Relaxed structures: In0.1875Ga0.8125As0.8125Sb0.1875/GaAs on In0.1875Ga0.8125As0.8125Sb0.1875(001)

Each layer is strained to the substrate's lattice, and an alloy is one quasirandom cell.

Bulk In0.1875Ga0.8125As0.8125Sb0.1875, strained in its (001) plane (13 As, 13 Ga, 3 In and 3 Sb atoms), relaxed in r2SCAN+rVV10:
32
Lattice="8.2279 0 0 0 8.2279 0 0 0 11.6385" pbc="T T T"
In 0.098 0.004 0.637
Ga 4.036 8.214 0.638
Ga 4.093 4.13 0.739
In 0.011 4.113 0.755
As 2.163 4.129 2.236
As 6.061 4.137 2.246
As 2.18 8.214 2.215
Sb 6.073 8.222 2.212
Ga 2.193 2.063 3.566
Ga 2.115 6.166 3.638
Ga 6.026 2.14 3.669
Ga 6.124 6.109 3.736
Sb 0.028 2.006 5.013
As 0.036 6.213 5.01
As 4.074 2.089 5.141
As 4.085 6.141 5.139
Ga 0.101 8.132 6.533
Ga 4.028 8.224 6.476
Ga 4.09 4.12 6.577
In 0.007 4.197 6.662
As 2.092 8.207 7.997
Sb 6.151 8.209 7.989
As 2.178 4.125 8.082
As 6.04 4.125 8.089
Ga 2.106 2.059 9.41
Ga 2.12 6.164 9.432
Ga 6.116 2.12 9.502
Ga 6.101 6.103 9.525
As 0.025 2.098 10.736
As 0.024 6.133 10.741
As 4.08 2.072 10.936
As 4.078 6.154 10.938

Bulk GaAs, strained in its (001) plane (GaAs), relaxed in r2SCAN+rVV10:
{"group": "I-4m2", "cell": {"a": 4.114, "c": 5.498}, "sites": [["As", "2b", 0, 0, 0.5], ["Ga", "2d", 0, 0.5, 0.75]]}

A superlattice of the two layers (43 As, 43 Ga, 5 In and 5 Sb atoms), relaxed in r2SCAN:
96
Lattice="8.2279 0 0 0 8.2279 0 0 0 33.9526" pbc="T T T"
In 0.103 0.005 0.732
Ga 4.033 8.203 0.664
Ga 4.115 4.144 0.777
In 8.214 4.115 0.815
As 2.167 4.135 2.259
As 6.053 4.143 2.31
As 2.199 8.211 2.268
Sb 6.056 8.219 2.261
Ga 2.201 2.071 3.598
Ga 6.016 2.138 3.712
Ga 2.119 6.16 3.68
Ga 6.121 6.113 3.788
Sb 0.029 2.004 5.037
As 0.039 6.21 5.049
As 4.07 2.091 5.184
As 4.083 6.139 5.185
Ga 4.029 8.224 6.511
Ga 4.091 4.119 6.615
Ga 0.105 8.133 6.56
In 0.008 4.189 6.693
As 2.091 8.209 8.022
Sb 6.155 8.213 8.016
As 2.179 4.123 8.112
As 6.041 4.124 8.12
Ga 2.109 2.055 9.433
Ga 6.116 2.12 9.531
Ga 6.102 6.106 9.548
Ga 2.119 6.167 9.45
As 0.03 2.098 10.752
As 0.028 6.13 10.756
As 4.078 2.065 10.962
As 4.076 6.161 10.957
In 0.099 0.002 12.279
Ga 4.041 8.211 12.315
In 0.027 4.112 12.404
Ga 4.082 4.133 12.382
As 2.168 4.127 13.901
As 6.06 4.138 13.857
As 2.164 8.21 13.872
Sb 6.095 8.22 13.872
Ga 2.182 2.051 15.224
Ga 6.039 2.163 15.289
Ga 2.106 6.17 15.301
Ga 6.142 6.083 15.363
Sb 0.012 2.073 16.676
As 0.02 6.144 16.685
As 4.095 2.072 16.756
As 4.108 6.155 16.752
Ga 4.094 4.12 18.142
Ga 8.225 8.134 18.131
Ga 4.118 8.22 18.113
Ga 0.026 4.198 18.174
As 2.067 4.133 19.545
As 6.167 4.133 19.504
As 2.062 8.208 19.498
As 6.167 8.206 19.501
Ga 2.052 2.048 20.87
Ga 6.177 2.056 20.857
Ga 2.073 6.18 20.909
Ga 6.156 6.17 20.898
As 4.117 2.053 22.238
As 8.226 2.054 22.242
As 4.117 6.174 22.282
As 8.226 6.173 22.252
Ga 4.116 0.008 23.632
Ga 8.226 0.002 23.62
Ga 0 4.112 23.618
Ga 4.114 4.106 23.628
As 2.051 0.004 24.994
As 6.176 0.004 24.993
As 2.051 4.11 24.996
As 6.176 4.11 24.995
Ga 2.049 2.056 26.37
Ga 6.177 2.054 26.366
Ga 2.051 6.173 26.364
Ga 6.176 6.175 26.36
As 4.116 2.053 27.722
As 4.116 6.177 27.72
As 8.224 6.176 27.75
As 8.224 2.054 27.75
Ga 4.111 0.001 29.099
Ga 8.227 0.003 29.136
Ga 4.121 4.115 29.076
Ga 8.218 4.113 29.117
As 2.076 4.113 30.441
As 2.076 0.005 30.494
As 6.147 0.005 30.492
As 6.147 4.112 30.484
Ga 2.09 2.088 31.843
Ga 2.076 6.144 31.828
Ga 6.129 2.06 31.874
Ga 6.139 6.171 31.856
As 0.009 2.083 33.144
As 0.007 6.151 33.145
As 4.093 2.083 33.307
As 4.093 6.147 33.26
